Relaxed structures from a DFT study of these cases:
- an O vacancy with added F near the interface of amorphous HfO2 on amorphous Al2O3
- an O vacancy near the interface of amorphous HfO2 on amorphous Al2O3

They can include metastable forms and reference structures, such as a clean host or a free molecule. Learned potentials proposed many of the starting structures, and made any amorphous part.

A periodic cell (Al52FHf40O157, charge +1), relaxed in r2SCAN:
250
Lattice="11 0 0 0 11 0 0 0 23.3476" pbc="T T T"
Al 7.795 5.737 0.001
Al 3.315 7.167 0.031
O 0.758 4.518 0.152
Hf 0.061 6.559 0.248
Hf 1.197 9.5 0.337
Hf 4.7 2.297 0.448
O 2.426 0.17 0.543
O 9.672 3.093 0.513
O 3.766 5.457 0.54
O 7.116 7.253 0.648
Hf 8.175 1.85 0.809
Hf 4.515 9.997 0.984
O 10.059 8.238 1.148
Hf 8.07 8.943 1.072
O 1.746 7.61 1.191
O 4.423 7.833 1.342
O 8.592 10.987 1.471
O 7.491 4.981 1.606
O 0.977 1.94 1.67
Hf 5.38 5.824 1.84
O 6.32 9.821 1.794
O 4.421 1.141 2.015
O 5.076 3.757 1.959
O 10.199 5.656 2.026
Hf 0.061 3.768 2.138
O 0.889 9.869 2.354
O 7.076 1.776 2.644
Hf 2.335 0.717 2.74
O 3.449 9.935 2.69
O 1.661 4.415 2.999
Hf 2.911 8.004 3.1
Hf 10.68 8.328 3.137
O 8.452 9.038 3.161
O 3.934 6.296 3.348
Hf 7.379 10.886 3.349
Hf 8.452 5.285 3.35
O 9.539 3.491 3.534
O 6.601 6.477 3.498
Hf 5.276 2.623 3.667
O 1.193 7.168 3.718
O 3.445 1.841 4.107
O 9.445 6.988 4.189
O 7.071 3.989 4.342
O 1.232 0.851 4.422
O 8.938 0.547 4.494
Hf 2.587 5.142 4.549
O 4.495 4.241 4.573
Hf 7.484 7.965 4.739
O 6.341 9.755 4.712
Hf 8.372 2.506 5.035
O 3.217 8.454 5.028
O 10.785 9.148 4.982
O 6.432 1.59 5.196
Hf 10.741 0.108 5.469
O 1.857 3.526 5.531
Hf 5.765 5.574 5.518
O 7.792 6.05 5.687
O 5.754 7.576 5.864
Hf 2.593 1.615 6.045
Hf 4.648 9.303 6.036
O 4.164 0.267 6.06
O 10.113 5.129 6.131
O 1.411 6.088 6.064
Hf 10.577 7.211 6.087
O 10.27 2.07 6.159
O 8.556 8.657 6.238
O 3.872 5.662 6.625
O 1.391 0.026 6.816
O 4.268 2.793 6.805
O 8.149 3.201 6.891
Hf 0.685 4.184 7.027
Hf 5.612 1.294 7.233
O 0.946 8.222 7.349
O 6.321 5.015 7.413
O 9.878 10.667 7.416
Hf 8.436 5.135 7.453
O 7.682 0.887 7.612
Hf 7.902 9.888 7.602
Hf 2.61 6.993 7.652
O 5.861 10.17 7.676
O 1.611 2.469 7.81
O 9.59 6.963 7.841
O 3.723 8.721 7.892
Hf 9.43 1.82 8.065
Hf 4.65 4.203 8.201
O 10.118 3.83 8.412
Hf 0.63 9.972 8.359
O 1.536 5.403 8.45
O 3.858 0.879 8.593
O 5.858 2.682 8.906
O 4.121 5.957 9.273
O 10.998 0.87 9.367
O 8.392 9.282 9.376
Hf 4.312 10.094 9.447
O 8.39 5.478 9.513
Hf 2.187 1.713 9.612
O 3.268 3.537 9.617
O 2.109 10.408 9.719
Hf 9.408 7.361 9.848
O 0.008 8.687 9.917
O 8.866 2.232 9.987
O 5.78 8.555 9.98
O 2.3 7.327 10.088
Hf 2.293 5.215 10.304
O 5.889 0.094 10.39
Hf 9.626 4.082 10.439
O 0.879 3.782 10.522
Hf 4.473 7.322 10.781
Hf 5.498 2.188 10.883
O 10.482 6.04 10.996
Hf 7.23 9.706 11.062
O 3.676 1.426 11.188
O 3.637 9.118 11.248
Hf 10.193 0.916 11.297
Hf 1.514 8.992 11.347
O 8.281 7.847 11.433
O 5.119 3.979 11.537
O 1.27 1.474 11.617
O 8.31 0.274 11.767
F 8.261 4.388 12.03
O 10.188 2.809 12.085
O 3.346 5.944 12.113
O 5.903 6.679 12.145
O 10.972 10.159 12.089
Al 0.903 3.219 12.223
Al 2.751 1.212 12.713
O 6.496 1.953 12.674
Al 10.689 6.268 12.738
Al 5.181 5.183 12.761
O 1.039 7.489 12.807
Al 7.417 7.335 12.918
O 6.865 9.138 12.99
O 0.737 4.856 13.069
O 2.122 10.439 13.213
Al 8.104 1.31 13.327
O 2.281 2.944 13.347
O 8.998 6.269 13.483
Al 2.517 6.696 13.566
O 4.231 0.651 13.654
O 9.847 0.788 13.654
Al 8.258 4.535 13.931
O 6.504 4.551 13.903
Al 0.333 10.692 13.866
O 3.496 8.142 13.995
Al 5.646 1.516 14.173
O 8.621 2.826 14.26
Al 3.582 10.008 14.256
O 4.47 5.689 14.411
O 7.038 0.454 14.582
Al 1.572 4.101 14.677
O 6.735 7.293 14.714
Al 6.831 9.687 14.672
O 0.89 1.214 14.873
Al 10.223 2.142 14.894
Al 4.882 7.485 14.966
O 2.017 5.852 15.071
O 10.816 9.639 15.192
O 10.866 3.826 15.3
Al 5.449 4.48 15.3
O 5.153 9.454 15.254
O 5.259 2.685 15.497
O 8.217 9.148 15.633
O 8.407 5.191 15.78
O 3.1 10.814 15.784
Al 8.202 7.27 15.867
Al 2.21 1.349 16.031
O 2.437 3.203 15.988
O 9.994 7.061 16.145
O 9.664 1.218 16.305
Al 10.259 5.181 16.403
Al 9.307 10.409 16.355
Al 0.058 8.447 16.483
O 4.29 7.211 16.613
Al 2.33 6.262 16.822
O 5.876 4.881 16.963
Al 4.314 10.273 17.029
O 1.632 7.919 17.148
Al 5.555 2.294 17.271
O 0.749 5.499 17.328
O 7.273 2.842 17.413
Al 7.677 4.68 17.369
O 5.381 0.609 17.531
O 7.361 7.114 17.463
Al 8.564 1.661 17.578
O 10.35 9.68 17.62
O 8.029 10.991 17.609
O 2.535 1.541 17.739
Al 2.558 3.376 17.788
Al 5.602 7.537 17.765
O 9.589 4.394 17.921
O 3.211 5.144 17.927
O 5.485 9.244 17.956
O 2.935 10.064 18.21
O 4.438 3.126 18.452
Al 4.918 4.941 18.517
Al 6.755 10.319 18.611
Al 2.096 8.65 18.699
O 1.165 3.525 18.928
Al 0.181 5.04 19.007
O 7.636 5.138 19.111
O 9.176 2.06 19.155
O 5.316 6.569 19.177
Al 10.68 10.37 19.226
Al 2.68 0.505 19.26
Al 7.994 7.014 19.267
O 7.577 8.906 19.447
O 0.847 0.636 19.526
O 9.712 6.937 19.498
Al 8.828 3.848 19.608
O 0.674 8.996 19.689
O 3.06 7.92 19.947
O 1.114 6.262 19.955
O 6.697 0.441 20.097
Al 0.977 2.301 20.192
O 2.733 1.991 20.299
O 5.349 4.442 20.306
Al 3.964 3.204 20.426
O 9.448 10.774 20.395
Al 8.268 1.274 20.53
O 10.286 4.248 20.54
Al 10.996 7.563 20.462
O 3.783 10.651 20.537
Al 2.688 6.316 20.785
O 7.839 3.041 20.865
Al 5.739 6.116 20.996
O 7.263 7.032 20.997
O 2.971 4.537 21.131
Al 3.982 8.895 21.147
Al 7.244 8.779 21.168
Al 5.287 0.316 21.268
O 5.068 2.252 21.445
O 5.656 9.396 21.56
Al 6.392 3.503 21.656
O 4.327 6.977 21.726
O 0.474 2.419 21.908
Al 9.55 10.637 22.141
O 0.08 8.097 22.176
O 8.489 1.025 22.314
Al 10.385 3.883 22.348
O 6.418 5.119 22.417
O 1.945 6.36 22.437
O 8.385 9.321 22.428
O 9.454 5.553 22.725
O 3.116 8.974 22.788
Al 2.512 4.572 22.912
O 0.09 10.964 22.89
O 5.177 0.404 23.049
O 2.829 2.807 23.239
Al 1.348 1.557 23.278
O 6.63 2.742 23.312

A periodic cell (Al52FHf40O157, charge +2, net moment 1 μB), relaxed in r2SCAN:
250
Lattice="11 0 0 0 11 0 0 0 23.3476" pbc="T T T"
Al 3.307 7.164 0.013
O 0.765 4.516 0.153
Hf 0.062 6.554 0.229
Hf 1.197 9.489 0.347
Hf 4.708 2.311 0.439
O 9.684 3.087 0.522
O 3.766 5.46 0.527
O 2.433 0.159 0.56
O 7.116 7.25 0.658
Hf 8.188 1.842 0.811
Hf 4.526 9.994 0.967
Hf 8.084 8.938 1.087
O 1.755 7.588 1.168
O 10.079 8.24 1.15
O 4.423 7.84 1.319
O 8.599 10.974 1.485
O 7.502 4.973 1.591
O 0.99 1.929 1.679
Hf 5.378 5.838 1.825
O 6.323 9.82 1.808
O 5.089 3.776 1.942
O 4.429 1.177 2.021
O 10.216 5.671 2.034
Hf 0.084 3.764 2.133
O 0.942 9.793 2.387
O 7.101 1.778 2.641
Hf 2.361 0.717 2.748
O 3.497 9.949 2.691
O 1.681 4.388 2.999
Hf 2.913 8.017 3.055
Hf 10.703 8.237 3.14
O 8.448 9.006 3.171
Hf 8.444 5.256 3.324
O 3.943 6.309 3.327
Hf 7.382 10.882 3.349
O 9.552 3.48 3.531
O 6.612 6.458 3.508
Hf 5.275 2.641 3.637
O 1.238 7.096 3.689
O 3.457 1.844 4.122
O 9.435 6.941 4.214
O 7.08 3.972 4.341
O 1.241 0.846 4.423
O 8.964 0.532 4.475
Hf 2.569 5.198 4.539
O 4.481 4.242 4.565
Hf 7.475 7.931 4.731
O 6.4 9.75 4.777
Hf 8.383 2.488 5.006
O 3.191 8.463 4.989
O 10.793 9.102 4.97
O 6.436 1.557 5.128
Hf 10.757 0.066 5.439
O 1.868 3.544 5.533
Hf 5.702 5.558 5.561
O 7.748 6.03 5.753
O 5.748 7.572 5.853
O 4.133 0.232 6.036
Hf 2.602 1.645 6.048
Hf 4.621 9.269 6.007
O 1.323 6.08 6.052
Hf 10.473 7.187 6.136
O 10.275 2.055 6.16
O 10.043 5.104 6.157
O 8.605 8.544 6.266
O 3.819 5.774 6.526
O 1.404 0.026 6.813
O 4.286 2.777 6.872
O 8.119 3.166 6.884
Hf 0.656 4.172 6.99
Hf 5.629 1.219 7.099
O 7.718 0.806 7.447
Hf 8.358 5.092 7.449
O 0.854 8.195 7.368
O 9.89 10.611 7.403
O 6.266 5.008 7.472
Hf 2.564 6.961 7.621
Hf 7.893 9.824 7.56
O 5.851 10.121 7.679
O 1.579 2.466 7.819
O 3.666 8.72 7.84
Hf 9.411 1.764 8.022
O 9.519 6.837 7.962
Hf 0.664 9.973 8.328
O 10.07 3.826 8.409
Hf 4.783 4.043 8.433
O 1.463 5.397 8.426
O 3.803 0.808 8.62
O 5.922 2.352 8.791
O 4.084 5.948 9.264
O 10.989 0.835 9.361
O 8.371 9.259 9.367
Hf 4.277 9.991 9.393
Hf 2.196 1.691 9.587
O 3.196 3.538 9.647
O 8.15 5.395 9.668
O 2.108 10.366 9.761
Hf 9.489 7.453 9.879
O 10.997 8.721 9.943
O 8.85 2.192 9.955
O 2.259 7.363 10.003
O 5.77 8.496 9.998
Hf 2.235 5.254 10.271
O 5.864 0.021 10.386
Hf 9.732 3.998 10.392
O 0.847 3.78 10.528
O 5.673 4.063 10.48
Hf 5.592 1.996 10.803
Hf 4.459 7.216 10.841
Al 6.904 5.136 10.939
O 10.447 5.994 10.973
Hf 7.212 9.641 11.055
O 3.721 1.557 11.219
Hf 10.188 0.864 11.285
O 3.651 9.047 11.26
Hf 1.54 8.984 11.358
O 8.412 7.892 11.52
O 1.277 1.462 11.599
O 8.263 0.268 11.761
O 6.219 6.476 11.839
F 8.102 4.267 11.879
O 10.168 2.794 12.041
O 3.215 5.989 12.022
O 10.971 10.15 12.101
Al 0.905 3.193 12.224
O 6.464 2.06 12.643
Al 2.763 1.215 12.704
Al 10.691 6.219 12.725
O 1.008 7.468 12.816
Al 7.44 7.294 12.939
O 6.776 9.067 12.962
O 0.725 4.819 13.083
O 2.126 10.439 13.206
Al 8.107 1.35 13.298
O 2.266 2.909 13.36
O 8.987 6.13 13.431
Al 2.542 6.694 13.515
O 4.254 0.623 13.609
O 9.852 0.819 13.63
Al 0.333 10.701 13.87
O 6.537 4.55 13.98
O 3.522 8.14 13.973
Al 5.629 1.536 14.144
O 8.633 2.855 14.244
Al 8.26 4.577 14.17
Al 3.595 10.005 14.244
O 7.027 0.466 14.495
O 4.517 5.76 14.508
Al 6.828 9.702 14.629
Al 1.587 4.081 14.677
O 6.777 7.285 14.704
O 0.88 1.207 14.895
Al 10.234 2.147 14.908
O 2.155 5.817 15.044
Al 4.907 7.526 14.996
O 5.173 9.448 15.246
O 10.805 9.653 15.189
O 10.866 3.839 15.316
Al 5.413 4.443 15.265
O 5.234 2.655 15.489
O 8.205 9.184 15.615
O 3.125 10.826 15.768
O 8.442 5.212 15.87
Al 8.194 7.337 15.926
Al 2.215 1.346 16.039
O 2.446 3.195 15.988
O 9.99 7.088 16.138
O 9.639 1.227 16.296
Al 10.28 5.199 16.445
Al 9.307 10.42 16.363
Al 0.069 8.467 16.483
O 4.271 7.249 16.637
Al 2.384 6.284 16.821
O 5.866 4.852 16.954
Al 4.308 10.298 17.049
O 1.643 7.931 17.127
Al 5.557 2.302 17.269
O 0.791 5.516 17.302
O 7.282 2.841 17.406
Al 7.65 4.671 17.4
O 5.396 0.618 17.532
O 7.335 7.145 17.482
Al 8.563 1.657 17.596
O 10.356 9.692 17.619
O 8.032 10.987 17.618
O 2.553 1.537 17.741
Al 2.582 3.373 17.789
Al 5.581 7.56 17.803
O 3.229 5.145 17.923
O 9.642 4.41 17.963
O 5.471 9.264 17.972
O 2.923 10.075 18.204
O 4.441 3.121 18.456
Al 4.926 4.934 18.52
Al 6.751 10.33 18.628
Al 2.098 8.654 18.692
O 1.193 3.524 18.921
Al 0.217 5.029 18.998
O 7.652 5.144 19.118
O 9.183 2.066 19.162
O 5.318 6.561 19.188
Al 10.688 10.378 19.232
Al 2.68 0.509 19.27
Al 7.985 7.029 19.29
O 0.848 0.649 19.524
O 9.7 6.974 19.504
O 7.553 8.91 19.467
Al 8.862 3.861 19.625
O 0.684 9.004 19.685
O 1.12 6.279 19.927
O 3.075 7.923 19.929
O 6.704 0.453 20.105
Al 0.984 2.312 20.201
O 2.739 1.992 20.308
O 5.366 4.434 20.302
Al 3.974 3.201 20.429
O 9.453 10.772 20.398
Al 8.28 1.278 20.543
Al 10.998 7.572 20.457
O 3.795 10.653 20.529
O 10.327 4.245 20.55
Al 2.692 6.318 20.769
O 7.871 3.054 20.883
Al 5.734 6.11 21.007
O 7.257 7.03 21.015
O 2.98 4.54 21.116
Al 3.981 8.899 21.144
Al 7.237 8.779 21.192
Al 5.292 0.323 21.273
O 5.08 2.254 21.447
O 5.651 9.401 21.586
Al 6.409 3.501 21.659
O 4.323 6.98 21.72
O 0.48 2.408 21.918
Al 9.559 10.625 22.144
O 0.079 8.099 22.17
O 8.498 1.014 22.32
Al 10.394 3.871 22.357
O 6.407 5.116 22.426
O 1.939 6.352 22.414
O 8.39 9.314 22.439
O 9.454 5.544 22.722
O 3.103 8.974 22.775
Al 2.515 4.571 22.9
O 0.094 10.957 22.904
O 5.181 0.416 23.054
O 2.834 2.805 23.231
Al 1.357 1.547 23.285
O 6.646 2.738 23.312
Al 7.794 5.741 23.337

A periodic cell (Al52FHf40O157, charge +3), relaxed in r2SCAN:
250
Lattice="11 0 0 0 11 0 0 0 23.3476" pbc="T T T"
Al 3.32 7.15 0.032
O 0.768 4.501 0.156
Hf 0.071 6.54 0.232
Hf 4.703 2.284 0.436
Hf 1.199 9.476 0.36
O 9.682 3.075 0.527
O 3.778 5.444 0.541
O 2.433 0.145 0.572
O 7.123 7.247 0.639
Hf 8.186 1.826 0.816
Hf 4.531 9.988 0.989
Hf 8.1 8.927 1.101
O 1.762 7.577 1.186
O 10.097 8.23 1.156
O 4.432 7.819 1.347
O 8.606 10.962 1.485
O 7.504 4.969 1.593
O 0.986 1.913 1.684
Hf 5.402 5.822 1.825
O 6.333 9.807 1.808
O 4.436 1.147 2.021
O 5.096 3.753 1.956
O 10.224 5.664 2.043
Hf 0.078 3.747 2.134
O 0.943 9.785 2.399
O 7.099 1.756 2.641
O 3.497 9.928 2.71
Hf 2.347 0.688 2.752
O 1.683 4.368 2.998
Hf 2.942 7.989 3.07
Hf 10.72 8.202 3.145
O 8.46 8.992 3.178
Hf 8.447 5.248 3.34
O 3.971 6.27 3.355
Hf 7.387 10.863 3.362
O 9.549 3.47 3.536
O 6.623 6.45 3.504
Hf 5.292 2.605 3.637
O 1.265 7.056 3.696
O 3.467 1.817 4.128
O 9.447 6.929 4.22
O 7.063 3.952 4.34
O 1.241 0.836 4.431
O 8.969 0.511 4.479
Hf 2.549 5.182 4.539
O 4.465 4.211 4.576
Hf 7.488 7.915 4.737
O 6.395 9.721 4.769
Hf 8.394 2.469 5.011
O 3.209 8.418 5.004
O 10.816 9.074 4.973
O 6.445 1.525 5.122
Hf 10.758 0.043 5.452
O 1.857 3.53 5.529
Hf 5.719 5.535 5.57
O 7.764 6 5.732
O 5.756 7.541 5.863
O 4.128 0.215 6.023
Hf 4.635 9.248 6.018
Hf 2.586 1.626 6.051
O 1.361 6.078 6.071
O 10.274 2.033 6.153
O 10.071 5.117 6.164
Hf 10.498 7.196 6.16
O 8.611 8.537 6.268
O 3.854 5.679 6.614
O 1.402 0.014 6.819
O 4.293 2.781 6.815
O 8.133 3.166 6.874
Hf 0.673 4.178 7.009
Hf 5.639 1.206 7.102
O 0.878 8.188 7.391
O 9.895 10.599 7.41
O 7.72 0.801 7.451
O 6.303 5.012 7.479
Hf 8.386 5.088 7.46
Hf 7.907 9.816 7.573
Hf 2.588 6.949 7.664
O 5.859 10.117 7.661
O 1.596 2.461 7.814
O 3.685 8.711 7.85
Hf 9.415 1.759 8.024
O 9.529 6.849 7.968
O 10.08 3.823 8.404
Hf 4.753 4.103 8.389
O 1.467 5.391 8.449
Hf 0.675 9.964 8.356
O 3.825 0.825 8.585
O 5.898 2.388 8.743
O 4.076 5.966 9.266
O 10.993 0.84 9.356
O 8.378 9.262 9.38
Hf 4.28 9.996 9.404
Hf 2.191 1.693 9.601
O 3.215 3.539 9.647
O 8.176 5.408 9.668
O 2.128 10.384 9.755
O 8.839 2.2 9.937
Hf 9.496 7.447 9.901
O 2.261 7.357 10.011
O 5.765 8.512 9.993
O 0.008 8.722 9.963
Hf 2.235 5.248 10.303
O 5.873 0.043 10.358
Hf 9.743 3.993 10.395
O 5.688 4.09 10.438
O 0.861 3.749 10.524
Hf 5.572 2.024 10.759
Al 6.919 5.146 10.936
Hf 4.467 7.219 10.852
O 10.478 5.992 10.979
Hf 7.204 9.644 11.063
O 3.712 1.538 11.202
Hf 10.183 0.837 11.281
O 3.652 9.05 11.26
Hf 1.545 8.948 11.408
O 8.41 7.903 11.53
O 1.271 1.443 11.595
O 8.253 0.273 11.749
O 6.232 6.492 11.827
F 8.13 4.28 11.864
O 10.158 2.763 12.022
O 3.244 5.968 12.02
O 10.962 10.133 12.115
Al 0.894 3.161 12.225
O 6.449 2.088 12.594
Al 2.758 1.209 12.7
Al 10.742 6.221 12.74
O 1.089 7.432 12.815
Al 7.442 7.299 12.956
O 6.766 9.079 12.977
O 0.689 4.762 13.08
O 2.112 10.457 13.204
Al 8.095 1.375 13.266
O 2.255 2.891 13.365
O 9.026 6.152 13.44
O 4.243 0.64 13.619
O 9.83 0.816 13.625
Al 2.722 6.627 13.613
O 6.594 4.614 13.93
Al 0.319 10.709 13.872
O 3.533 8.205 13.982
Al 5.607 1.599 14.109
O 8.638 2.871 14.215
Al 8.295 4.599 14.157
Al 3.573 10.03 14.25
O 7.006 0.525 14.473
O 4.377 5.89 14.486
Al 6.814 9.766 14.626
Al 1.536 4.084 14.677
O 6.771 7.279 14.72
O 0.843 1.218 14.903
Al 10.208 2.145 14.911
Al 4.901 7.567 15.017
Al 5.37 4.6 15.125
O 1.982 5.837 15.072
O 10.786 9.668 15.196
O 10.826 3.842 15.345
O 5.177 9.5 15.287
O 5.191 2.798 15.369
O 8.188 9.21 15.599
O 3.06 10.81 15.771
O 8.438 5.226 15.872
Al 8.18 7.369 15.928
Al 2.187 1.347 16.036
O 2.397 3.202 15.996
O 9.969 7.109 16.165
O 9.588 1.233 16.288
Al 9.301 10.429 16.345
Al 10.248 5.215 16.455
Al 0.056 8.484 16.485
O 4.293 7.348 16.678
Al 2.301 6.287 16.812
O 5.822 4.889 16.892
Al 4.341 10.313 16.997
Al 5.492 2.414 17.142
O 1.623 7.944 17.139
O 5.276 0.744 17.328
Al 7.588 4.662 17.344
O 7.237 2.86 17.35
O 0.732 5.542 17.355
O 7.344 7.187 17.504
Al 8.487 1.651 17.568
O 10.334 9.709 17.622
O 7.996 10.974 17.608
O 2.491 1.552 17.749
Al 2.547 3.399 17.787
Al 5.596 7.632 17.832
O 3.187 5.191 17.903
O 9.619 4.398 17.976
O 5.525 9.351 18.029
O 2.966 10.078 18.205
O 4.399 3.172 18.418
Al 4.887 4.986 18.466
Al 2.116 8.662 18.691
Al 6.879 10.246 18.719
O 1.175 3.561 18.945
O 9.129 2.051 19.13
Al 0.163 5.075 19.051
O 7.651 5.13 19.073
O 5.323 6.582 19.187
Al 10.691 10.387 19.228
Al 2.687 0.515 19.259
Al 8.024 6.999 19.286
O 0.855 0.651 19.534
O 9.748 6.868 19.506
O 7.67 8.865 19.525
Al 8.848 3.827 19.607
O 0.678 9 19.669
O 3.073 7.93 19.945
O 1.137 6.271 19.97
O 6.714 0.437 20.097
Al 0.989 2.32 20.205
O 2.75 2.009 20.284
O 5.392 4.436 20.267
Al 3.998 3.211 20.391
O 9.462 10.787 20.401
Al 8.278 1.278 20.546
Al 0.019 7.569 20.463
O 3.776 10.659 20.546
O 10.299 4.219 20.558
Al 2.709 6.318 20.787
O 7.867 3.05 20.887
Al 5.732 6.094 21.004
O 7.279 6.978 21.011
O 3.016 4.54 21.123
Al 7.26 8.721 21.237
Al 3.984 8.894 21.157
Al 5.297 0.314 21.261
O 5.084 2.247 21.427
O 5.671 9.384 21.535
Al 6.405 3.491 21.662
O 4.334 6.975 21.729
O 0.485 2.4 21.92
Al 9.563 10.625 22.149
O 0.093 8.09 22.174
O 8.489 1.005 22.323
Al 10.39 3.859 22.362
O 6.394 5.101 22.435
O 1.955 6.339 22.435
O 8.413 9.299 22.451
O 9.46 5.535 22.73
O 3.125 8.963 22.797
Al 2.526 4.556 22.907
O 0.1 10.949 22.91
O 5.172 0.392 23.041
O 2.834 2.788 23.234
Al 1.352 1.531 23.29
O 6.637 2.721 23.316
Al 7.796 5.729 23.332
